Relaxed crystal structures

MoO2 (I41/amd), relaxed in r2SCAN+U:
{"group": "I4_1/amd", "origin": 1, "cell": {"a": 3.938, "c": 10.015}, "sites": [["Mo", "4a", 0, 0, 0], ["O", "8e", 0, 0, 0.2102]]}

Mo3O4 (I41/amd), relaxed in r2SCAN+U:
{"group": "I4_1/amd", "origin": 2, "cell": {"a": 6.735, "c": 7.883}, "sites": [["Mo", "4a", 0, 0.75, 0.125], ["Mo", "8d", 0, 0, 0.5], ["O", "16h", 0, 0.4474, 0.2306]]}

Mo2O3 (Pbcn), relaxed in r2SCAN:
{"group": "Pbcn", "cell": {"a": 7.757, "b": 5.34, "c": 5.002}, "sites": [["Mo", "8d", 0.0749, 0.7105, 0.0192], ["O", "8d", 0.8172, 0.6374, 0.0928], ["O", "4c", 0, 0.034, 0.25]]}
